Relaxed structures: amorphous Sc0.6Hf0.4O1.46N0.16 on 4H-SiC

The learned potential PET-MAD made the insulator by melting and quenching. DFT then relaxed each cell, the stacks only partly.

A periodic stack with two interfaces, and hydrogen caps where the channel is cut (C120H24Hf15N7O66Sc23Si120), relaxed in r2SCAN:
375
Lattice="9.2284 5.328 0 -9.2284 5.328 0 0 0 43.727" pbc="T T T"
Si -1.512 2.639 0.039
Si -3.054 5.292 -0.003
Si -4.599 7.988 -0.001
Si 4.638 7.97 0.023
Si 1.533 7.968 0.055
C 0.022 1.761 0.619
C -4.6 4.423 0.608
C -1.526 4.423 0.629
C 1.539 4.429 0.602
C 4.621 4.427 0.625
C -6.134 7.081 0.599
C -3.058 7.082 0.583
C 0.006 7.084 0.641
C 3.096 7.092 0.617
C 6.164 7.085 0.623
C -1.526 9.745 0.623
C 1.544 9.75 0.635
Si 0.006 1.774 2.509
Si -7.689 4.439 2.511
Si -4.613 4.438 2.507
Si -1.536 4.438 2.515
Si 1.536 4.436 2.5
Si 4.614 4.436 2.508
Si -6.149 7.098 2.498
Si -3.074 7.1 2.501
Si -0.001 7.102 2.521
Si 3.083 7.1 2.514
Si 6.152 7.099 2.516
Si -1.534 9.761 2.508
C -1.538 0.888 3.142
C 1.538 0.888 3.142
C -6.152 3.552 3.142
C -3.076 3.552 3.142
C 0 3.552 3.142
C 3.076 3.552 3.142
C 6.152 3.552 3.142
C -4.614 6.216 3.142
C -1.538 6.216 3.142
C 1.538 6.216 3.142
C 4.614 6.216 3.142
C 0 8.88 3.142
Si -1.538 0.888 5.036
Si 1.538 0.888 5.036
Si -6.152 3.552 5.036
Si -3.076 3.552 5.036
Si 0 3.552 5.036
Si 3.076 3.552 5.036
Si 6.152 3.552 5.036
Si -4.614 6.216 5.036
Si -1.538 6.216 5.036
Si 1.538 6.216 5.036
Si 4.614 6.216 5.036
Si 0 8.88 5.036
C -3.076 1.776 5.666
C 0 1.776 5.666
C 3.076 1.776 5.666
C -7.69 4.44 5.666
C -4.614 4.44 5.666
C -1.538 4.44 5.666
C 1.538 4.44 5.666
C 4.614 4.44 5.666
C 7.69 4.44 5.666
C -3.076 7.104 5.666
C 0 7.104 5.666
C 3.076 7.104 5.666
Si -3.076 1.776 7.554
Si 0 1.776 7.554
Si 3.076 1.776 7.554
Si -7.69 4.44 7.554
Si -4.614 4.44 7.554
Si -1.538 4.44 7.554
Si 1.538 4.44 7.554
Si 4.614 4.44 7.554
Si 7.69 4.44 7.554
Si -3.076 7.104 7.554
Si 0 7.104 7.554
Si 3.076 7.104 7.554
C 0 0 8.178
C -4.614 2.664 8.178
C -1.538 2.664 8.178
C 1.538 2.664 8.178
C 4.614 2.664 8.178
C -6.152 5.328 8.178
C -3.076 5.328 8.178
C 0 5.328 8.178
C 3.076 5.328 8.178
C 6.152 5.328 8.178
C -1.538 7.992 8.178
C 1.538 7.992 8.178
Si 0 0 10.071
Si -4.614 2.664 10.071
Si -1.538 2.664 10.071
Si 1.538 2.664 10.071
Si 4.614 2.664 10.071
Si -6.152 5.328 10.071
Si -3.076 5.328 10.071
Si 0 5.328 10.071
Si 3.076 5.328 10.071
Si 6.152 5.328 10.071
Si -1.538 7.992 10.071
Si 1.538 7.992 10.071
C -3.076 1.776 10.702
C 0 1.776 10.702
C 3.076 1.776 10.702
C -7.69 4.44 10.702
C -4.614 4.44 10.702
C -1.538 4.44 10.702
C 1.538 4.44 10.702
C 4.614 4.44 10.702
C 7.69 4.44 10.702
C -3.076 7.104 10.702
C 0 7.104 10.702
C 3.076 7.104 10.702
H -3.076 1.776 11.772
H 0 1.776 11.772
H 3.076 1.776 11.772
H -7.69 4.44 11.772
H -4.614 4.44 11.772
H -1.538 4.44 11.772
H 1.538 4.44 11.772
H 4.614 4.44 11.772
H 7.69 4.44 11.772
H -3.076 7.104 11.772
H 0 7.104 11.772
H 3.076 7.104 11.772
H -3.076 1.776 15.632
H 0 1.776 15.632
H 3.076 1.776 15.632
H -7.69 4.44 15.632
H -4.614 4.44 15.632
H -1.538 4.44 15.632
H 1.538 4.44 15.632
H 4.614 4.44 15.632
H 7.69 4.44 15.632
H -3.076 7.104 15.632
H 0 7.104 15.632
H 3.076 7.104 15.632
C -3.076 1.776 16.702
C 0 1.776 16.702
C 3.076 1.776 16.702
C -7.69 4.44 16.702
C -4.614 4.44 16.702
C -1.538 4.44 16.702
C 1.538 4.44 16.702
C 4.614 4.44 16.702
C 7.69 4.44 16.702
C -3.076 7.104 16.702
C 0 7.104 16.702
C 3.076 7.104 16.702
Si 0 0 17.333
Si -4.614 2.664 17.333
Si -1.538 2.664 17.333
Si 1.538 2.664 17.333
Si 4.614 2.664 17.333
Si -6.152 5.328 17.333
Si -3.076 5.328 17.333
Si 0 5.328 17.333
Si 3.076 5.328 17.333
Si 6.152 5.328 17.333
Si -1.538 7.992 17.333
Si 1.538 7.992 17.333
C 0 0 19.227
C -4.614 2.664 19.227
C -1.538 2.664 19.227
C 1.538 2.664 19.227
C 4.614 2.664 19.227
C -6.152 5.328 19.227
C -3.076 5.328 19.227
C 0 5.328 19.227
C 3.076 5.328 19.227
C 6.152 5.328 19.227
C -1.538 7.992 19.227
C 1.538 7.992 19.227
Si -3.076 1.776 19.85
Si 0 1.776 19.85
Si 3.076 1.776 19.85
Si -7.69 4.44 19.85
Si -4.614 4.44 19.85
Si -1.538 4.44 19.85
Si 1.538 4.44 19.85
Si 4.614 4.44 19.85
Si 7.69 4.44 19.85
Si -3.076 7.104 19.85
Si 0 7.104 19.85
Si 3.076 7.104 19.85
C -3.076 1.776 21.738
C 0 1.776 21.738
C 3.076 1.776 21.738
C -7.69 4.44 21.738
C -4.614 4.44 21.738
C -1.538 4.44 21.738
C 1.538 4.44 21.738
C 4.614 4.44 21.738
C 7.69 4.44 21.738
C -3.076 7.104 21.738
C 0 7.104 21.738
C 3.076 7.104 21.738
Si -1.538 0.888 22.369
Si 1.538 0.888 22.369
Si -6.152 3.552 22.369
Si -3.076 3.552 22.369
Si 0 3.552 22.369
Si 3.076 3.552 22.369
Si 6.152 3.552 22.369
Si -4.614 6.216 22.369
Si -1.538 6.216 22.369
Si 1.538 6.216 22.369
Si 4.614 6.216 22.369
Si 0 8.88 22.369
C -1.538 0.888 24.262
C 1.538 0.888 24.262
C -6.152 3.552 24.262
C -3.076 3.552 24.262
C 0 3.552 24.262
C 3.076 3.552 24.262
C 6.152 3.552 24.262
C -4.614 6.216 24.262
C -1.538 6.216 24.262
C 1.538 6.216 24.262
C 4.614 6.216 24.262
C 0 8.88 24.262
Si -3.074 1.78 24.889
Si -0.002 1.78 24.901
Si 3.073 1.777 24.906
Si -7.688 4.444 24.884
Si -4.628 4.439 24.896
Si -1.536 4.444 24.902
Si 1.54 4.441 24.894
Si 4.611 4.441 24.908
Si -3.079 7.105 24.887
Si -0.004 7.107 24.884
Si 3.072 7.104 24.881
Si -1.537 9.763 24.889
C -3.083 1.789 26.763
C -0.012 1.797 26.802
C 3.061 1.797 26.808
C -4.658 4.439 26.786
C -7.7 4.459 26.766
C -1.536 4.472 26.808
C 1.537 4.456 26.794
C 4.608 4.455 26.838
C -3.093 7.108 26.77
C -0.007 7.127 26.772
C 3.052 7.114 26.77
C -1.538 9.76 26.777
Si 1.52 8.026 27.349
Si -0.007 0.009 27.368
Si 1.52 2.688 27.425
Si -3.123 5.326 27.358
Si 6.179 5.345 27.386
Si 0.017 5.374 27.403
Si 3.061 5.359 27.425
Si -4.613 7.988 27.417
Si -1.555 7.982 27.429
Si 4.593 7.982 27.377
Si -1.561 2.688 27.454
Si -6.193 5.349 27.495
O -3.26 5.277 28.994
O 6.285 5.38 29.02
O 4.593 7.897 29.021
O 1.493 8.071 29.029
O -0.008 10.642 29.02
O 1.52 2.786 29.11
O 0.209 5.45 29.066
O 3.038 5.503 29.099
O -1.601 7.841 29.052
O -4.6 7.885 29.083
N -1.593 2.731 29.17
N -6.382 5.44 29.203
Hf 3.07 1.882 30.242
Sc -0.147 3.74 30.249
Sc -2.745 6.809 30.241
Sc -1.466 0.864 30.302
Hf -3.386 3.497 30.308
Sc 4.803 5.687 30.375
Hf 1.617 6.473 30.372
Hf 1.357 9.779 30.354
O -1.953 4.804 31.081
N 6.055 7.039 31.338
O 5.46 4.233 31.514
O -0.414 10.095 31.495
O -4.497 6.867 31.574
O -0.529 2.311 31.672
O -4.885 3.952 31.749
O 0.633 5.28 31.695
O -7.123 5.868 31.696
O 3.208 6.065 31.679
O 2.322 3.07 31.828
N 1.532 8.123 31.753
O -1.89 7.304 32.11
Sc -0.345 8.58 32.725
Sc -1.107 5.309 32.831
Sc -5.46 5.593 32.939
Hf 3.407 7.868 32.863
Hf -3.661 8.299 32.905
Sc 0.922 1.847 32.968
Sc 2.275 4.657 32.982
Sc -2.192 2.09 33.114
O -2.257 3.973 33.813
O 0.703 3.79 33.959
O -0.731 1.089 34.128
O 4.053 3.964 34.225
O 5.221 7.239 34.207
N -5.752 4.041 34.333
O -6.816 6.549 34.317
O -4.03 6.638 34.338
O -2.236 8.877 34.253
O 2.579 6.434 34.375
O -0.672 6.55 34.422
O 0.524 9.155 34.517
Sc -3.832 3.913 35.114
Sc 4.353 5.773 35.283
Sc 8.083 4.915 35.356
Sc -7.266 4.923 35.495
Sc 0.924 7.284 35.463
Sc 3.632 2.285 35.573
Hf -2.315 7.094 35.643
Sc 0.33 3.925 35.91
O -2.493 5.278 36.364
O 2.015 3.039 36.477
O 6.508 5.615 36.556
O 0.943 5.684 36.73
O -3.873 8.085 36.72
O -0.877 8.073 36.659
O -9.11 5.318 36.937
O 1.869 8.47 36.946
O -1.022 2.912 37.043
O -4.254 3.378 37.012
O -6.15 5.803 37.061
O 3.851 5.431 37.218
Sc -2.477 4.005 37.947
Hf 5.578 4.348 37.925
Hf -5.816 3.997 38.086
Hf -1.242 1.143 38.184
Sc 1.987 2.217 38.324
Hf 2.141 5.948 38.336
Hf 0.05 8.908 38.322
N 7.515 4.493 38.946
O 0.373 1.559 39.247
O -2.634 2.224 39.178
O 1.973 4.22 39.191
O 0.259 7.051 39.246
O 3.137 7.49 39.223
O -7.515 4.363 39.49
O 4.77 4.218 39.694
O -4.558 4.383 39.688
O -1.731 4.638 39.718
O -6.112 7.108 39.847
O -2.85 7.158 39.982
Hf -1.099 6.342 40.649
Sc -4.517 6.262 40.787
Hf -2.862 3.327 40.879
Sc 3.101 3.737 40.909
Sc 6.452 3.808 40.851
Sc 1.377 0.845 40.972
Hf 2.919 8.655 40.995
N -6.148 5.196 41.934
O -4.567 2.723 42.032
O -3.039 5.211 42.028
O -4.565 8.006 42.045
O 1.662 2.606 42.055
O -1.577 2.663 42.126
O -9.175 5.333 42.097
O 3.072 5.271 42.086
O 6.203 5.26 42.106
O -0.107 5.41 42.084
O -1.481 7.924 42.052
O 1.574 7.921 42.136
Si 1.558 2.653 43.709
Si -6.152 5.291 43.671
Si 0.003 5.318 43.71
Si 3.083 5.314 43.705
Si 6.168 5.306 43.717
Si -1.502 7.977 43.719
Si 0.005 10.631 43.716

A periodic stack with two interfaces, and hydrogen caps where the channel is cut (C120H24Hf15N7O66Sc23Si120), relaxed in r2SCAN:
375
Lattice="9.2284 5.328 0 -9.2284 5.328 0 0 0 43.5284" pbc="T T T"
Si -6.128 5.299 0.005
Si -3.021 5.315 -0.001
Si 3.093 5.299 0.045
Si 6.218 5.311 0.053
C 0.011 1.756 0.603
C -4.58 4.42 0.58
C -1.516 4.417 0.617
C 1.553 4.402 0.604
C 4.649 4.418 0.611
C -6.14 7.072 0.622
C -3.042 7.083 0.614
C 0.034 7.095 0.621
C 3.11 7.079 0.619
C 6.167 7.091 0.624
C 1.562 9.745 0.591
C -1.494 9.757 0.639
Si -3.075 1.775 2.515
Si 0.001 1.772 2.504
Si -4.606 4.437 2.503
Si -1.535 4.438 2.509
Si 1.538 4.432 2.507
Si 4.622 4.434 2.514
Si -6.152 7.097 2.512
Si -3.067 7.098 2.502
Si 0.006 7.104 2.498
Si 3.083 7.099 2.512
Si -1.526 9.764 2.515
Si 1.538 9.764 2.5
C -1.538 0.888 3.142
C 1.538 0.888 3.142
C -6.152 3.552 3.142
C -3.076 3.552 3.142
C 0 3.552 3.142
C 3.076 3.552 3.142
C 6.152 3.552 3.142
C -4.614 6.216 3.142
C -1.538 6.216 3.142
C 1.538 6.216 3.142
C 4.614 6.216 3.142
C 0 8.88 3.142
Si -1.538 0.888 5.036
Si 1.538 0.888 5.036
Si -6.152 3.552 5.036
Si -3.076 3.552 5.036
Si 0 3.552 5.036
Si 3.076 3.552 5.036
Si 6.152 3.552 5.036
Si -4.614 6.216 5.036
Si -1.538 6.216 5.036
Si 1.538 6.216 5.036
Si 4.614 6.216 5.036
Si 0 8.88 5.036
C -3.076 1.776 5.666
C 0 1.776 5.666
C 3.076 1.776 5.666
C -7.69 4.44 5.666
C -4.614 4.44 5.666
C -1.538 4.44 5.666
C 1.538 4.44 5.666
C 4.614 4.44 5.666
C 7.69 4.44 5.666
C -3.076 7.104 5.666
C 0 7.104 5.666
C 3.076 7.104 5.666
Si -3.076 1.776 7.554
Si 0 1.776 7.554
Si 3.076 1.776 7.554
Si -7.69 4.44 7.554
Si -4.614 4.44 7.554
Si -1.538 4.44 7.554
Si 1.538 4.44 7.554
Si 4.614 4.44 7.554
Si 7.69 4.44 7.554
Si -3.076 7.104 7.554
Si 0 7.104 7.554
Si 3.076 7.104 7.554
C 0 0 8.178
C -4.614 2.664 8.178
C -1.538 2.664 8.178
C 1.538 2.664 8.178
C 4.614 2.664 8.178
C -6.152 5.328 8.178
C -3.076 5.328 8.178
C 0 5.328 8.178
C 3.076 5.328 8.178
C 6.152 5.328 8.178
C -1.538 7.992 8.178
C 1.538 7.992 8.178
Si 0 0 10.071
Si -4.614 2.664 10.071
Si -1.538 2.664 10.071
Si 1.538 2.664 10.071
Si 4.614 2.664 10.071
Si -6.152 5.328 10.071
Si -3.076 5.328 10.071
Si 0 5.328 10.071
Si 3.076 5.328 10.071
Si 6.152 5.328 10.071
Si -1.538 7.992 10.071
Si 1.538 7.992 10.071
C -3.076 1.776 10.702
C 0 1.776 10.702
C 3.076 1.776 10.702
C -7.69 4.44 10.702
C -4.614 4.44 10.702
C -1.538 4.44 10.702
C 1.538 4.44 10.702
C 4.614 4.44 10.702
C 7.69 4.44 10.702
C -3.076 7.104 10.702
C 0 7.104 10.702
C 3.076 7.104 10.702
H -3.076 1.776 11.772
H 0 1.776 11.772
H 3.076 1.776 11.772
H -7.69 4.44 11.772
H -4.614 4.44 11.772
H -1.538 4.44 11.772
H 1.538 4.44 11.772
H 4.614 4.44 11.772
H 7.69 4.44 11.772
H -3.076 7.104 11.772
H 0 7.104 11.772
H 3.076 7.104 11.772
H -3.076 1.776 15.632
H 0 1.776 15.632
H 3.076 1.776 15.632
H -7.69 4.44 15.632
H -4.614 4.44 15.632
H -1.538 4.44 15.632
H 1.538 4.44 15.632
H 4.614 4.44 15.632
H 7.69 4.44 15.632
H -3.076 7.104 15.632
H 0 7.104 15.632
H 3.076 7.104 15.632
C -3.076 1.776 16.702
C 0 1.776 16.702
C 3.076 1.776 16.702
C -7.69 4.44 16.702
C -4.614 4.44 16.702
C -1.538 4.44 16.702
C 1.538 4.44 16.702
C 4.614 4.44 16.702
C 7.69 4.44 16.702
C -3.076 7.104 16.702
C 0 7.104 16.702
C 3.076 7.104 16.702
Si 0 0 17.333
Si -4.614 2.664 17.333
Si -1.538 2.664 17.333
Si 1.538 2.664 17.333
Si 4.614 2.664 17.333
Si -6.152 5.328 17.333
Si -3.076 5.328 17.333
Si 0 5.328 17.333
Si 3.076 5.328 17.333
Si 6.152 5.328 17.333
Si -1.538 7.992 17.333
Si 1.538 7.992 17.333
C 0 0 19.227
C -4.614 2.664 19.227
C -1.538 2.664 19.227
C 1.538 2.664 19.227
C 4.614 2.664 19.227
C -6.152 5.328 19.227
C -3.076 5.328 19.227
C 0 5.328 19.227
C 3.076 5.328 19.227
C 6.152 5.328 19.227
C -1.538 7.992 19.227
C 1.538 7.992 19.227
Si -3.076 1.776 19.85
Si 0 1.776 19.85
Si 3.076 1.776 19.85
Si -7.69 4.44 19.85
Si -4.614 4.44 19.85
Si -1.538 4.44 19.85
Si 1.538 4.44 19.85
Si 4.614 4.44 19.85
Si 7.69 4.44 19.85
Si -3.076 7.104 19.85
Si 0 7.104 19.85
Si 3.076 7.104 19.85
C -3.076 1.776 21.738
C 0 1.776 21.738
C 3.076 1.776 21.738
C -7.69 4.44 21.738
C -4.614 4.44 21.738
C -1.538 4.44 21.738
C 1.538 4.44 21.738
C 4.614 4.44 21.738
C 7.69 4.44 21.738
C -3.076 7.104 21.738
C 0 7.104 21.738
C 3.076 7.104 21.738
Si -1.538 0.888 22.369
Si 1.538 0.888 22.369
Si -6.152 3.552 22.369
Si -3.076 3.552 22.369
Si 0 3.552 22.369
Si 3.076 3.552 22.369
Si 6.152 3.552 22.369
Si -4.614 6.216 22.369
Si -1.538 6.216 22.369
Si 1.538 6.216 22.369
Si 4.614 6.216 22.369
Si 0 8.88 22.369
C -1.538 0.888 24.262
C 1.538 0.888 24.262
C -6.152 3.552 24.262
C -3.076 3.552 24.262
C 0 3.552 24.262
C 3.076 3.552 24.262
C 6.152 3.552 24.262
C -4.614 6.216 24.262
C -1.538 6.216 24.262
C 1.538 6.216 24.262
C 4.614 6.216 24.262
C 0 8.88 24.262
Si -3.081 1.779 24.905
Si -0.006 1.777 24.882
Si 3.071 1.777 24.905
Si -4.625 4.444 24.901
Si -1.541 4.442 24.872
Si 1.543 4.443 24.902
Si 4.612 4.438 24.907
Si 7.68 4.445 24.892
Si -3.078 7.104 24.893
Si -0.002 7.112 24.89
Si 3.07 7.104 24.91
Si 1.535 9.767 24.899
C -1.555 4.457 26.742
C -3.105 1.806 26.823
C -0.03 1.789 26.761
C 3.044 1.793 26.805
C 4.595 4.443 26.799
C -4.657 4.462 26.81
C 1.53 4.465 26.807
C 7.643 4.47 26.784
C -3.094 7.108 26.786
C -0.026 7.138 26.782
C 3.044 7.115 26.821
C 1.506 9.778 26.792
Si -0.028 5.358 27.347
Si -1.542 2.699 27.391
Si 1.497 2.683 27.395
Si 4.593 2.665 27.442
Si -3.089 5.33 27.371
Si 9.186 5.344 27.376
Si -6.213 5.357 27.446
Si 6.1 5.352 27.445
Si -1.575 8.027 27.39
Si 4.565 8.013 27.415
Si 3.082 5.335 27.474
Si 1.501 8.011 27.456
O 1.345 2.654 29.033
O -1.515 2.86 29.045
O -3.092 5.223 29.03
O -0.073 5.407 28.984
O 9.128 5.372 29.023
O -1.563 8.115 29.04
O -4.694 2.733 29.102
O 3.226 5.347 29.102
O -6.355 5.352 29.108
O 6.058 5.393 29.101
O -4.586 7.885 29.059
O 1.455 8.032 29.114
Sc -0.212 7.119 30.241
Sc 1.249 0.951 30.261
Hf -3.096 3.434 30.272
Sc 0.172 3.881 30.311
Sc 7.592 4.587 30.29
Sc -3.89 6.607 30.345
Sc 2.889 8.94 30.426
Hf 4.427 5.71 30.67
O -4.405 4.649 31.299
O 5.849 7.104 31.391
O 3.018 7.192 31.401
O -0.245 8.735 31.395
O -1.53 3.723 31.545
O 0.354 5.563 31.518
O -2.176 6.89 31.48
O -0.709 0.664 31.55
O 1.236 2.575 31.577
O 5.922 4.306 31.552
O -7.189 5.011 31.697
O 3.205 4.712 32
O -4.869 7.281 32.058
Sc -1.773 1.926 32.725
Hf 2.727 2.939 32.775
Sc 1.903 6.156 32.772
Sc 0.306 10.008 32.784
Sc -1.383 5.458 32.862
Hf -3.078 8.232 33.02
Sc -4.883 5.451 33.231
O -3.101 6.285 33.783
O 0.016 6.434 33.942
O -1.627 3.658 34.122
O -1.545 9.133 34.087
O -0.123 1.125 34.279
O 4.536 3.638 34.288
O 1.736 3.792 34.306
O 3.029 6.613 34.345
O 6.24 6.579 34.328
O -6.287 6.677 34.344
O -4.709 3.873 34.433
O 1.341 9.184 34.404
Sc 0.033 3.192 35.166
Hf 4.594 5.645 35.159
Sc -0.213 7.912 35.203
Hf -3.197 3.194 35.562
Sc -7.775 5.615 35.55
Sc 2.937 8.26 35.554
Sc 7.615 5.559 35.661
Hf 3.214 2.898 35.877
O -1.406 2.237 36.533
N 4.621 7.354 36.484
O 1.369 2.203 36.582
O 3.145 4.784 36.608
N 5.944 4.898 36.645
O -0.065 9.932 36.596
O -6.383 4.722 36.669
O 1.269 7.487 36.717
O -0.147 4.62 36.807
O -1.527 7.476 36.806
O -3.221 4.757 36.863
O -4.693 7.323 36.997
Hf -1.639 5.663 37.694
Sc -5.011 5.439 37.83
Sc 1.699 5.688 37.821
Sc -3.12 8.559 37.825
Hf -0.155 2.79 38.179
Hf 4.898 6.096 38.201
Hf 0.248 8.658 38.198
O 1.294 3.964 38.978
O -0.109 6.67 38.95
O -1.457 9.262 39.023
O -1.512 4.055 39.149
O 4.884 4.194 39.108
O -2.982 6.493 39.221
N 3.047 6.586 39.154
O 0.013 1.238 39.386
O -6.01 6.454 39.378
N 6.314 6.77 39.461
O 1.589 9.392 39.486
O -4.621 4.134 39.623
Hf -2.911 3.151 40.438
Sc 7.731 5.439 40.409
Hf 3.019 8.193 40.386
Sc -7.662 6.042 40.559
Hf -4.542 6.258 40.693
Hf -1.265 6.465 40.731
Sc 1.478 4.367 40.925
Sc 4.738 4.405 41.032
O 0.059 0.045 41.846
O 1.547 2.542 41.831
O -4.574 2.659 41.822
O -6.076 5.311 41.849
O -2.965 5.304 41.799
N -0.022 5.295 41.8
N -4.627 7.889 41.808
N -1.465 8.023 41.778
O -1.643 2.595 41.876
O 3.089 5.198 41.906
O 6.277 5.285 41.926
O 1.762 7.915 41.883
Si -1.525 2.641 43.512
Si 1.552 2.61 43.507
Si 0.015 5.324 43.506
Si -4.588 7.945 43.519
Si -1.493 7.995 43.459
Si 1.572 7.954 43.5
Si 4.64 7.959 43.499
Si 0.022 10.634 43.5
